Relaxed point defects in VK3O8 (I-42m)

Each is one defect in a periodic cell, named by the atoms that it adds and removes. Nearby atoms may have rearranged, and its site needn't be the most stable one. Unless it was free, the lattice is the bulk crystal's, which may come from another functional.

V in place of one O atom (K12O31V5, charge +2, atomic moments summing to 0.9 μB), loosely relaxed in r2SCAN:
48
Lattice="-6.7027 6.7027 0 6.7027 6.7027 0 0 6.7027 -7.5922" pbc="T T T"
O -1.34 8.114 -7.589
O -5.283 12.072 -7.587
K 3.49 10.193 -7.448
V 6.597 13.301 -7.429
O 1.399 14.794 -7.398
O 5.285 11.975 -7.339
O 1.173 7.88 -6.648
O -0.969 12.442 -6.341
O 0.856 14.25 -6.153
O 5.735 12.433 -6.012
K 3.236 13.342 -5.686
K -0.057 16.635 -5.706
K -0.081 10.057 -5.541
K -3.357 13.328 -5.537
O -2.521 9.099 -5.15
O 4.21 9.071 -5.212
O -4.307 10.884 -5.152
O 2.366 10.909 -5.213
O 4.671 8.613 -3.903
O -2.03 8.653 -3.859
O -4.754 11.379 -3.862
O 1.904 11.371 -3.905
K -0.069 13.34 -3.899
K 0.067 6.772 -3.81
O 1.916 8.617 -3.781
V -3.402 10.006 -3.777
V 3.259 9.962 -3.835
O -4.764 8.646 -3.711
O 4.647 11.358 -3.721
O -2.032 11.376 -3.645
O 2.342 9.044 -2.447
O 4.136 10.844 -2.44
O -2.512 10.897 -2.354
K -0.104 3.754 -2.231
K -2.945 6.605 -2.212
O -4.45 8.96 -2.248
K 3.505 6.771 -1.852
K 0.07 10.212 -1.86
O 1.038 5.93 -1.434
O -0.761 7.742 -1.435
O 6.182 7.953 -1.228
O 1.251 12.888 -1.226
V -5.276 8.133 -0.793
O 1.385 5.299 -0.163
O -1.392 8.089 -0.164
O -1.343 5.359 -0.108
K -3.333 3.37 -0.02
V 0.028 6.727 -0.042

O in place of one K atom (K11O33V4, charge +1, atomic moments summing to 1.7 μB), loosely relaxed in r2SCAN:
48
Lattice="-6.7027 6.7027 0 6.7027 6.7027 0 0 6.7027 -7.5922" pbc="T T T"
V -0.012 13.437 -7.55
K 3.319 16.716 -7.577
O 5.343 12.028 -7.545
O 1.371 14.78 -7.527
O -1.374 12.046 -7.444
O 0.928 7.667 -6.318
O -0.908 12.531 -6.154
O 5.811 12.495 -6.241
O 0.948 14.36 -6.195
K -0.102 10.047 -5.726
K -3.423 13.267 -5.727
K 3.397 13.384 -5.656
K -0.062 16.777 -5.595
O -2.462 9.098 -5.207
O 4.097 9.054 -5.174
O -4.305 10.864 -5.204
O 2.414 10.877 -5.232
O 2.022 11.499 -3.971
O -1.989 8.662 -3.907
O 4.746 8.689 -3.924
V 3.416 10.147 -3.883
O -4.761 11.34 -3.929
V -3.355 10.003 -3.804
O -2.016 11.415 -3.757
K -0.013 13.388 -3.795
O -4.731 8.623 -3.691
O 1.247 7.271 -3.622
O 1.253 8.535 -3.637
O 4.716 11.37 -3.553
O 2.359 9.105 -2.714
O -4.256 9.115 -2.402
O -2.453 10.959 -2.44
O 4.206 10.894 -2.282
K 0.027 3.377 -1.984
K -3.279 6.713 -1.995
K 3.34 6.664 -1.849
K -0.06 10.077 -1.729
O 5.786 7.624 -1.429
O 0.949 12.502 -1.436
O 0.9 5.756 -1.296
O -0.915 7.623 -1.35
O 5.32 8.067 -0.127
K -3.358 10.036 -0.084
O 1.379 12.041 -0.122
V -0.004 13.392 -0.057
O 1.388 5.335 -0.022
O -5.317 8.087 -0.011
O -1.369 8.092 -0.046

O in place of one K atom (K11O33V4, charge -1), loosely relaxed in r2SCAN:
48
Lattice="-6.7027 6.7027 0 6.7027 6.7027 0 0 6.7027 -7.5922" pbc="T T T"
K 3.315 10.083 -7.582
O 1.342 12.015 -7.453
V -0.013 13.405 -7.49
O -1.42 12.052 -7.41
O 1.367 14.78 -7.41
O 0.889 7.632 -6.309
O 5.758 12.54 -6.3
O -0.972 12.521 -6.1
O 0.9 14.344 -6.094
K -0.064 16.823 -5.868
K 0.021 10.034 -5.7
K -3.437 13.433 -5.687
K 3.385 13.392 -5.57
O -2.389 9.106 -5.227
O 4.237 9.174 -5.184
O -4.249 10.803 -5.237
O 2.436 10.985 -5.205
O -5.12 11.287 -3.972
O -2.019 8.686 -3.878
O 4.689 8.715 -3.87
O 1.941 11.495 -3.929
O 1.652 5.879 -3.77
V -3.338 10.008 -3.833
V 3.32 10.097 -3.789
O -1.962 11.42 -3.754
K -0.046 13.427 -3.799
O -4.709 8.631 -3.665
O 1.941 8.788 -3.704
O 4.679 11.464 -3.703
O -2.619 11.074 -2.493
O -4.266 9.188 -2.389
O 2.38 9.232 -2.382
O 4.215 11.012 -2.392
K -0.109 10.02 -2.056
K -0.064 3.415 -1.992
K -3.307 6.741 -1.894
K 3.236 6.814 -1.795
O 5.777 7.634 -1.491
O 0.891 12.483 -1.477
O -0.871 7.59 -1.329
O 0.912 5.727 -1.199
O 5.318 8.11 -0.186
O 1.339 12.035 -0.158
V -0.019 13.425 -0.077
O 1.361 1.392 -0.029
O 5.286 5.356 -0.014
O -1.376 8.094 -0.043
K 3.343 10.062 -0.033

O in place of one K atom (K11O33V4, charge -3), loosely relaxed in r2SCAN:
48
Lattice="-6.7027 6.7027 0 6.7027 6.7027 0 0 6.7027 -7.5922" pbc="T T T"
K 3.187 10.032 -7.497
K -3.152 10.089 -7.474
O 5.266 11.907 -7.434
O 1.451 14.919 -7.433
O -0.949 12.705 -6.35
O 0.933 7.435 -6.32
O 5.767 12.456 -6.171
O 0.944 14.367 -6.172
K 3.35 13.401 -5.805
O -0.083 10.147 -5.721
K 0.001 16.759 -5.704
K -3.359 13.398 -5.603
O 4.301 9.112 -5.226
O -4.307 10.981 -5.216
O 2.627 10.994 -5.07
O -2.637 9.098 -5.047
O 4.849 8.611 -3.962
O -4.857 11.487 -3.955
K -0.03 6.847 -3.89
K 0.023 13.214 -3.914
O -2.236 8.521 -3.769
O 2.232 11.565 -3.787
O -4.974 8.733 -3.662
V 3.524 10.044 -3.748
V -3.532 10.05 -3.736
O 4.959 11.365 -3.673
O 2.177 8.615 -3.622
O -2.194 11.484 -3.606
K -0.005 10.053 -3.023
O 4.51 10.906 -2.358
O -4.523 9.191 -2.347
O 2.57 9.196 -2.329
O -2.585 10.905 -2.312
K -3.355 6.705 -1.901
K 3.362 6.706 -1.904
O 0.858 5.943 -1.49
O 5.856 7.468 -1.488
O -0.847 7.886 -1.456
O 0.871 12.234 -1.435
K -0.001 3.361 -0.817
O 1.436 5.548 -0.199
O 5.277 7.873 -0.199
V 0.011 6.898 -0.061
O -1.302 8.341 -0.141
O 1.325 11.797 -0.114
V 0 13.229 -0.059
O -1.52 5.604 -0.039
O -5.191 7.832 -0.006

O in place of one K atom (K11O33V4, charge -2, atomic moments summing to 0.7 μB), relaxed in r2SCAN:
48
Lattice="-6.7027 6.7027 0 6.7027 6.7027 0 0 6.7027 -7.5922" pbc="T T T"
O -5.21 14.586 -7.587
K 3.251 10.034 -7.529
K -3.252 10.083 -7.528
O 5.285 11.935 -7.455
O 1.424 14.886 -7.451
O 0.93 7.481 -6.302
O -0.955 12.654 -6.326
O 5.768 12.469 -6.18
O 0.928 14.353 -6.18
K 3.345 13.405 -5.79
K -0.002 16.76 -5.72
O -0.015 10.131 -5.585
K -3.364 13.399 -5.646
O 4.283 9.116 -5.222
O -4.29 10.977 -5.218
O -2.551 9.127 -5.106
O 2.552 10.978 -5.109
K -0.018 6.824 -3.876
O 4.818 8.647 -3.944
O -4.829 11.45 -3.942
K 0.012 13.249 -3.896
O -2.188 8.586 -3.801
V -3.49 10.044 -3.763
V 3.489 10.057 -3.766
O 2.197 11.514 -3.8
O -4.89 8.716 -3.712
O 4.891 11.378 -3.722
O 2.146 8.637 -3.629
O -2.157 11.475 -3.62
K -0.002 10.056 -2.764
O -4.482 9.167 -2.384
O 4.482 10.938 -2.391
O 2.575 9.191 -2.341
O -2.582 10.911 -2.335
K -3.35 6.708 -1.885
K 3.357 6.706 -1.884
O 0.866 5.899 -1.469
O 5.845 7.508 -1.469
O -0.877 7.824 -1.45
O 0.891 12.293 -1.431
K -0.001 3.356 -0.915
O 1.429 5.502 -0.173
O 5.273 7.91 -0.177
V -0.001 6.851 -0.053
O -1.328 8.28 -0.136
O 1.335 11.853 -0.108
O -1.51 5.54 -0.019
V 0.003 13.27 -0.046

O in place of one V atom (K12O33V3, charge +1), relaxed in r2SCAN:
48
Lattice="-6.7027 6.7027 0 6.7027 6.7027 0 0 6.7027 -7.5922" pbc="T T T"
V 0.006 13.409 -7.554
K 3.308 16.762 -7.576
O -1.382 12.023 -7.495
O 1.349 14.794 -7.451
O 0.759 7.729 -7.282
O 0.833 18.534 -7.163
O 1.856 8.442 -6.913
O 0.219 7.067 -6.292
O -0.909 12.462 -6.184
O 0.919 14.308 -6.145
K -3.337 13.374 -5.634
K 3.354 13.384 -5.636
K 0.024 10.029 -5.532
K 0.005 16.669 -5.429
O -2.444 9.101 -5.217
O 4.231 9.142 -5.188
O -4.239 10.903 -5.184
O 2.431 10.991 -5.106
O -1.977 8.605 -3.921
O 4.724 8.658 -3.895
O -4.734 11.37 -3.891
K 0.003 13.387 -3.868
V -3.349 9.975 -3.803
V 3.371 10.044 -3.765
O 2.018 11.453 -3.777
K 0.002 6.68 -3.66
O -4.727 8.62 -3.685
O 1.967 8.702 -3.661
O -1.956 11.364 -3.717
O 4.764 11.41 -3.725
O -4.246 9.089 -2.38
O 2.484 9.134 -2.359
O -2.433 10.862 -2.434
O 4.347 10.94 -2.401
K 3.242 6.614 -2.239
K -3.269 6.701 -1.95
K 0.052 10.028 -1.943
K 0.093 3.376 -1.797
O 0.922 5.808 -1.355
O -0.895 7.638 -1.357
O -0.709 12.738 -1.394
O 5.354 7.871 -1.163
O 1.295 12.38 -0.62
O -1.288 12.244 -0.405
O 1.385 5.332 -0.053
O 4.646 7.615 -0.13
O -1.369 8.077 -0.048
K -3.18 10.225 -0.001

O in place of one V atom (K12O33V3, charge -1), loosely relaxed in r2SCAN:
48
Lattice="-6.7027 6.7027 0 6.7027 6.7027 0 0 6.7027 -7.5922" pbc="T T T"
K -3.178 16.83 -7.584
O 0.974 7.801 -7.537
O -1.417 8.704 -7.509
O -1.328 14.768 -7.52
O -1.331 11.998 -7.404
O -5.499 11.811 -7.149
O -0.188 7.508 -6.94
O 1.808 8.526 -6.673
O -0.718 18.461 -6.733
K 3.695 13.417 -6.443
O 1.15 14.217 -6.374
O -0.721 12.497 -6.162
K -3.253 13.321 -5.779
K 0.017 10.108 -5.507
K 0.127 16.399 -5.396
O 4.259 9.124 -5.189
O -4.107 10.743 -5.219
O 2.529 11.149 -5.25
O -2.36 8.886 -4.99
K 0.005 6.636 -4.294
O -4.697 11.353 -4.03
O 4.669 8.662 -3.86
V 3.345 10.111 -3.862
O 2.033 11.509 -3.923
O 1.915 8.771 -3.847
O 4.778 11.423 -3.763
V -3.319 9.937 -3.731
O -1.927 11.358 -3.736
O -1.972 8.588 -3.607
O -4.741 8.632 -3.544
K -0.205 13.352 -2.708
O 2.339 9.227 -2.523
O 4.29 10.982 -2.457
O -2.494 11.009 -2.436
K 3.091 6.718 -2.288
O -4.302 9.203 -2.265
K -3.441 6.68 -2.113
K -0.111 9.891 -1.856
K -0.042 3.354 -1.757
O 0.723 5.828 -1.617
O -1.093 7.573 -1.287
O 4.86 8.218 -1.116
O 1.199 11.987 -0.883
O 1.406 5.344 -0.41
O -1.238 11.879 -0.357
K 3.158 10.15 -0.156
V 0.022 6.674 -0.058
O 1.401 8.041 -0.127
